Relaxed surfaces of GeCd2I4Cl2 (P-3m1)

Miller indices refer to the conventional cell with roughly a = 4.1 Å, c = 19.5 Å. A slab's termination, or an adsorbate's site, needn't be the most stable one. Unless it was free, the lattice is the bulk crystal's, which may come from another functional.

A (21-33) slab (18 Cd, 18 Cl, 9 Ge and 36 I atoms), relaxed in r2SCAN+rVV10 with the first 33 atoms held:
81
Lattice="10.9012 0 0 0.7787 19.9363 0 0 0 26.5532" pbc="T T F"
Cd 4.672 11.536 11.128
I 7.008 9.717 11.21
I 10.901 16.082 11.152
I 0.779 6.113 11.381
I 8.565 19.685 11.44
Cd 3.115 4.295 11.463
Cl 5.451 2.923 11.638
Ge 2.336 17.747 11.956
Cl 9.344 12.634 12.274
Cd 0.779 11.262 12.448
I 3.115 9.444 12.531
I 7.008 15.808 12.472
I 7.787 5.84 12.702
Cd 10.123 4.021 12.784
I 4.672 19.411 12.76
Cl 1.557 2.65 12.959
Ge 9.344 17.473 13.277
Cl 5.451 12.36 13.594
Cd 7.787 10.988 13.769
I 3.115 15.534 13.793
I 10.123 9.17 13.851
I 3.893 5.566 14.023
Cd 6.229 3.747 14.105
I 0.779 19.138 14.081
Cl 8.565 2.376 14.28
Ge 5.451 17.199 14.597
Cl 1.557 12.086 14.915
Cd 3.893 10.715 15.09
I 10.123 15.261 15.114
I 6.229 8.896 15.172
I 10.901 5.292 15.343
Cd 2.336 3.474 15.425
I 7.787 18.864 15.401
I 1.594 5.526 6.593
I 0.68 16.6 7.114
Cl 5.963 3.472 7.919
Cd 3.8 4.605 7.95
Ge 3.202 18.412 8.057
I 8.59 6.277 8.343
I 3.737 10.984 8.275
Cl 10.11 13.235 8.426
I 7.75 16.453 8.495
I 4.705 0.073 8.596
Cd 10.922 4.828 8.949
Cd 1.329 12.059 8.932
Ge 10.095 17.793 9.039
Cl 2.182 3.124 9.37
I 3.881 16.322 9.708
I 10.734 9.821 9.87
Cd 8.521 11.916 9.947
Cl 6.333 13.156 9.928
I 1.644 19.769 9.859
I 4.61 6.457 9.96
Cd 7.034 4.549 10.093
Cl 9.385 3.112 10.391
Ge 6.379 18.084 10.526
Cl 2.26 12.979 11.214
Cl 4.747 2.03 15.339
Ge 1.407 16.862 16.027
Cl 8.524 11.898 16.162
Cd 10.875 10.46 16.46
Cl 0.675 1.854 16.625
Cd 9.388 3.094 16.606
I 2.398 8.552 16.593
I 7.175 5.189 16.683
I 6.143 15.177 16.694
I 3.905 18.624 16.845
Cl 4.826 11.886 17.183
Ge 8.593 17.153 17.514
Cd 5.679 2.95 17.621
Cd 6.987 10.182 17.605
I 2.303 14.936 17.957
Cl 7.799 1.775 18.127
I 10.938 18.493 18.058
I 9.319 8.733 18.21
I 3.27 4.025 18.279
Ge 4.585 16.534 18.496
Cd 3.208 10.405 18.603
Cl 1.045 11.538 18.634
I 7.106 18.346 19.439
I 5.414 9.484 19.96

A (10-13) slab (8 Cd, 8 Cl, 4 Ge and 16 I atoms), relaxed in r2SCAN+rVV10 with the first 12 atoms held:
36
Lattice="4.1203 0 0 2.0601 22.2639 0 0 0 27.5765" pbc="T T F"
Cl 2.06 19.735 11.471
Ge 4.12 13.686 12.224
Cl 2.06 7.636 12.976
Cd 4.12 5.918 13.391
I 4.12 10.969 13.447
I 2.06 3.8 13.585
I 4.12 21.856 13.991
I 2.06 14.686 14.129
Cd 2.06 19.737 14.186
Cl 4.12 18.019 14.6
Ge 2.06 11.97 15.353
Cl 4.12 5.921 16.105
I 2.06 1.698 6.486
I 4.12 14.177 7.052
Cd 4.12 0.391 7.935
Cl 4.12 20.89 8.558
Ge 2.06 15.057 8.851
Cl 4.12 9.183 9.865
I 4.12 5.552 10.343
I 2.06 12.643 10.252
Cd 2.06 7.73 10.373
I 4.12 1.304 10.659
I 4.12 16.257 10.864
Cd 4.12 21.411 11.096
Cd 2.06 4.244 16.48
I 2.06 9.398 16.713
I 4.12 2.087 16.917
Cd 4.12 17.925 17.204
I 2.06 20.103 17.234
I 4.12 13.012 17.325
Cl 2.06 16.472 17.712
Ge 4.12 10.599 18.725
Cl 2.06 4.765 19.019
Cd 4.12 3 19.641
I 2.06 11.479 20.525
I 2.06 1.693 21.091

A (31-42) slab (24 Cd, 24 Cl, 12 Ge and 48 I atoms), relaxed in r2SCAN+rVV10 with the first 40 atoms held:
108
Lattice="14.8558 0 0 -6.8565 19.6215 0 0 0 26.8853" pbc="T T F"
Cl 12.57 4.118 11.48
I 4 7.207 11.461
I 10.285 10.717 11.486
Cl 1.714 13.806 11.467
I 0 0.919 11.818
Cd 6.285 5.386 11.94
Cd 4 12.439 11.992
Ge 1.714 18.723 11.966
I -4.571 16.906 12.113
I 0 7.108 12.446
Cl 8.571 4.018 12.464
I 6.285 10.617 12.47
Cl -2.286 13.706 12.452
I 10.856 0.819 12.803
Cd 2.286 5.286 12.924
Cd 0 12.339 12.976
Ge -2.286 18.623 12.95
I 6.285 16.806 13.098
Cl 4.571 3.919 13.449
I 10.856 7.008 13.431
Cl 8.571 13.606 13.436
I 2.286 10.517 13.455
I 6.857 0.719 13.788
Cd -1.714 5.186 13.909
Ge -6.285 18.523 13.935
Cd -4 12.239 13.961
I 2.286 16.706 14.082
Cl 0.571 3.819 14.433
I 6.857 6.908 14.415
I -1.714 10.418 14.439
Cl 4.571 13.507 14.421
I 2.857 0.619 14.772
Cd 9.142 5.086 14.894
Cd 6.857 12.139 14.946
Ge 4.571 18.424 14.92
I -1.714 16.606 15.067
Cl 11.428 3.719 15.418
I 2.857 6.808 15.4
I 9.142 10.318 15.424
Cl 0.571 13.407 15.406
I 5.16 6.219 6.913
I 0.508 17.275 7.059
Cl 2.834 13.988 7.686
I 1.032 6.298 7.847
I -3.488 17.118 8.115
Ge 2.881 19.085 8.085
I 7.315 11.71 8.157
Cd 7.251 5.406 8.476
Cd 4.858 12.822 8.503
Cl -1.128 13.869 8.516
I 12.05 1.123 8.736
Cl 9.385 4.25 8.7
Ge -1.174 18.563 8.801
I 7.418 17.137 9.112
Cd 3.406 5.555 9.189
I 11.957 7.136 9.188
Cd 1.067 12.788 9.159
I 3.215 10.709 9.485
I 8.063 0.956 9.653
Cl 9.882 14.009 9.765
Cl 5.546 3.986 9.898
Ge -5.088 18.603 9.945
I 3.412 17.152 9.962
Cd -0.625 5.672 10.062
Cd -2.815 12.766 10.101
I 7.915 7.396 10.4
I -0.671 10.749 10.429
Cl 1.734 4.081 10.719
Cl 5.591 14.002 10.726
I 3.98 0.849 10.815
Ge 5.877 18.884 10.797
Cd 10.283 5.494 10.871
Cd 8.059 12.583 10.945
I -0.602 16.959 11.021
I 13.744 0.567 15.864
Cd 5.083 4.942 15.941
Cd 2.858 12.031 16.014
I -5.694 16.676 16.07
Ge 0.408 18.263 16.088
Cl 7.551 3.523 16.16
Cl -3.448 13.444 16.166
I -1.043 6.776 16.456
I 5.226 10.129 16.486
Cd 1.101 4.759 16.784
Cd -1.089 11.853 16.823
I 9.73 0.373 16.923
Ge -3.483 18.544 16.94
Cl 7.596 13.539 16.987
Cl 3.26 3.516 17.121
I 5.078 16.569 17.233
I 9.927 6.816 17.4
Cd 12.074 4.737 17.726
I 1.185 10.389 17.698
Cd 9.735 11.97 17.696
I 5.724 0.388 17.774
I 1.092 16.403 18.15
Ge 7.459 18.583 18.084
Cl 3.757 13.275 18.185
Cl -0.586 3.657 18.369
Cd 8.283 4.703 18.382
Cd 5.89 12.119 18.409
I 5.827 5.815 18.728
I 1.773 0.407 18.77
Ge 3.404 18.062 18.8
I -2.746 11.227 19.039
Cl 10.307 3.537 19.199
I 12.633 0.25 19.826
I 7.982 11.307 19.972

A (11-23) slab (12 Cd, 12 Cl, 6 Ge and 24 I atoms), relaxed in r2SCAN+rVV10 with the first 18 atoms held:
54
Lattice="7.1365 0 0 3.5683 20.4764 0 0 0 25.2828" pbc="T T F"
I 8.326 15.036 11.118
Cl 3.568 1.603 11.187
I 4.758 8.484 11.205
Cd 1.189 2.849 11.582
Cd 2.379 10.166 11.737
Ge 3.568 16.746 11.659
I 5.947 4.531 12.114
Cl 7.137 11.412 12.132
I 5.947 18.455 12.201
I 4.758 14.414 13.082
Cl 7.137 0.981 13.151
I 8.326 7.862 13.169
Cd 4.758 2.227 13.546
Ge 7.137 16.124 13.623
Cd 5.947 9.544 13.701
I 2.379 3.909 14.078
Cl 3.568 10.79 14.096
I 9.515 17.833 14.165
I 4.568 10.591 7.044
I 8.197 16.22 7.037
Cl 3.268 2.647 7.517
I 6.086 5.253 7.577
Ge 3.533 17.836 7.684
I 5.893 19.521 8.046
Cd 1.197 3.808 8.097
Cd 2.326 11.44 8.322
Cl 7.36 12.666 8.518
I 4.612 15.62 8.939
I 8.246 8.986 9.185
Ge 7.083 17.309 9.352
Cl 7.04 1.986 9.46
Cd 4.738 3.463 9.57
Cd 5.939 10.804 9.714
I 9.504 18.979 9.913
I 2.445 5.261 10.214
Cl 3.639 12.078 10.494
Cl 3.497 0.315 14.789
I 4.692 7.132 15.069
I 8.337 13.891 15.37
Cd 1.197 1.589 15.569
Cd 2.399 8.929 15.713
Cl 7.233 10.407 15.823
Ge 3.622 15.56 15.931
I 6.027 3.407 16.098
I 6.093 17.249 16.344
Cl 10.481 20.204 16.765
Cd 4.811 0.953 16.961
Cd 5.94 8.585 17.185
I 4.812 13.349 17.237
Ge 7.172 15.034 17.599
I 8.187 7.14 17.706
Cl 3.868 9.746 17.766
I 2.568 1.802 18.238
I 9.644 16.65 18.246

A (12-33) slab (18 Cd, 18 Cl, 9 Ge and 36 I atoms), relaxed in r2SCAN+rVV10 with the first 29 atoms held:
81
Lattice="10.9012 0 0 -0.7787 19.9363 0 0 0 27.3171" pbc="T T F"
Cd 8.565 14.182 11.405
Cd 3.893 7.123 11.95
Cl 2.336 15.644 12.02
I 0 12.546 12.203
Ge 10.123 0.821 12.338
I 7.008 18.91 12.262
I 1.557 2.668 12.414
I 8.565 9.033 12.472
Cl 6.229 5.934 12.656
Cd 4.672 14.455 12.726
Cd 0 7.397 13.271
Cl 9.344 15.918 13.341
I 7.008 12.819 13.524
I 3.115 19.184 13.582
Ge 6.229 1.095 13.659
I 8.565 2.942 13.735
I 4.672 9.307 13.793
Cl 2.336 6.208 13.976
Cd 0.779 14.729 14.046
Cd 7.008 7.671 14.591
Cl 5.451 16.192 14.662
I 3.115 13.093 14.845
I 10.123 19.458 14.903
Ge 2.336 1.369 14.979
I 4.672 3.216 15.055
I 0.779 9.58 15.114
Cl 9.344 6.482 15.297
Cd 7.787 15.003 15.367
Cd 3.115 7.944 15.912
I 2.389 6.202 6.971
Cl 3.169 14.689 8.22
I 7.719 17.94 8.238
I 9.399 7.637 8.265
Ge 0.101 0.088 8.449
I 2.421 1.774 8.373
Cd 4.593 5.948 8.582
Cl 6.778 4.937 8.987
I 7.65 12.499 9.038
Cd 5.277 13.82 9.178
Cd 0.823 6.564 9.417
I 9.476 2.045 9.597
Cl 10.274 15.156 9.62
I 3.877 18.319 9.556
Ge 6.239 19.732 9.638
I 5.413 8.461 9.694
Cd 1.552 14.06 10.154
Cl 2.974 5.223 10.503
Cd 7.83 6.815 10.569
I -0.04 18.674 10.754
Ge 3.254 0.588 10.888
I 3.74 12.153 10.92
Cl 6.189 15.54 10.935
I 5.454 2.326 11.097
I 1.563 8.789 11.068
Cl 10.156 5.628 11.451
Cl 1.524 16.498 15.866
I 10.116 13.337 16.249
I 6.226 19.8 16.22
Ge 9.205 1.601 16.429
Cl 5.491 6.586 16.382
I 7.939 9.973 16.397
I 0.818 3.452 16.563
Cd 3.85 15.311 16.748
Cl 8.706 16.903 16.814
Cd 10.128 8.066 17.163
I 6.267 13.665 17.623
I 2.982 0.145 17.72
Ge 5.441 2.394 17.679
Cl 1.406 6.97 17.697
I 7.803 3.807 17.761
Cd -0.044 15.562 17.9
Cd 6.403 8.306 18.139
I 4.03 9.627 18.279
Cl 4.902 17.189 18.33
Cd 7.087 16.178 18.735
I 10.038 0.415 18.944
Ge 1.456 2.102 18.869
I 3.961 4.186 19.079
Cl 8.511 7.437 19.097
I 2.281 14.489 19.053
I 9.291 15.924 20.346

A (31-43) slab (24 Cd, 24 Cl, 12 Ge and 48 I atoms), relaxed in r2SCAN+rVV10 with the first 44 atoms held:
108
Lattice="14.8558 0 0 -2.8569 19.7459 0 0 0 26.9863" pbc="T T F"
I 10.285 10.286 11.147
I -0.571 16.584 11.104
Cd 6.285 4.939 11.335
Cl 1.714 13.372 11.282
Cd 4 11.98 11.738
Cl 8.571 3.547 11.79
I 0 6.633 11.926
I 10.856 0.335 11.969
Ge 1.714 18.258 12.026
I 6.285 10.137 12.125
I 10.285 16.435 12.082
Cd 2.286 4.79 12.313
Cl 12.57 13.223 12.261
Cd 0 11.831 12.717
Cl 4.571 3.398 12.769
I 6.857 0.186 12.947
I 10.856 6.484 12.904
Ge -2.286 18.109 13.004
I 2.286 9.988 13.104
I 6.285 16.287 13.06
Cl 8.571 13.074 13.239
Cd 13.142 4.641 13.291
Cl 0.571 3.249 13.747
Cd 10.856 11.683 13.695
I 2.857 0.037 13.926
I 6.857 6.335 13.883
I 2.286 16.138 14.039
Ge 8.571 17.96 13.982
I 13.142 9.839 14.082
Cl 4.571 12.926 14.218
Cd 9.142 4.492 14.27
Cl 11.428 3.1 14.725
Cd 6.857 11.534 14.673
I 2.857 6.186 14.861
I 10.856 19.634 14.904
I -1.714 15.989 15.017
Ge 4.571 17.812 14.961
I 9.142 9.691 15.06
Cd 5.142 4.343 15.248
Cl 0.571 12.777 15.196
Cl 7.428 2.952 15.704
Cd 2.857 11.385 15.652
I 13.713 6.038 15.84
I 6.857 19.485 15.883
I 0.511 17.056 7.101
I 1.191 5.936 7.371
Cl 2.83 13.781 7.502
I 7.312 11.492 7.867
I 11.391 16.845 8.134
Ge 2.871 18.8 8.166
I 11.891 5.879 8.256
Cd 4.861 12.594 8.268
Cl -1.126 13.605 8.363
I 8.057 0.689 8.9
Cd 3.273 4.983 8.87
Cd 1.072 12.496 8.918
Ge -1.17 18.263 8.916
Cl 5.405 3.826 9.059
I 3.214 10.422 9.134
I 7.417 16.817 9.095
Cd -0.592 5.095 9.575
Cl 9.881 13.663 9.595
I 7.937 6.689 9.689
I 4.067 0.485 9.807
Cd 12.035 12.403 9.871
I 3.413 16.789 9.952
Ge 9.756 18.237 10.009
I -0.676 10.373 10.081
Cl 1.545 3.495 10.196
Cd 10.219 5.188 10.44
Cl 5.583 13.619 10.565
Cd 8.055 12.175 10.697
I 3.926 6.856 10.919
Ge 5.869 18.489 10.864
I -0.02 0.32 10.961
Cl 12.584 3.55 11.032
Cl 11.414 12.773 15.955
I 9.162 16.003 16.025
I 5.216 9.468 16.067
Ge 0.416 17.581 16.122
Cd 1.087 4.148 16.289
Cl 3.559 2.704 16.421
Cd -1.077 11.135 16.547
Cl 7.597 12.828 16.79
I 9.818 5.951 16.905
Ge 11.385 17.832 16.977
I 2.872 19.28 17.034
Cd 11.962 3.92 17.115
I 5.076 15.839 17.179
I 1.205 9.634 17.298
Cl 14.117 2.66 17.391
Cd 9.734 11.228 17.411
I 5.928 5.902 17.852
Cl 3.738 12.498 17.927
I -1.131 19.253 17.891
Cd 8.07 3.828 18.068
Cd 5.869 11.341 18.117
I 1.085 15.634 18.087
Ge 7.455 17.807 18.07
Cl 10.268 2.718 18.623
Cd 4.281 3.729 18.718
I 12.107 10.445 18.73
Ge 3.415 17.269 18.82
I 9.75 19.225 18.853
I 1.83 4.832 19.119
Cl 6.312 2.543 19.485
I 7.951 10.387 19.615
I 5.774 19.013 19.885
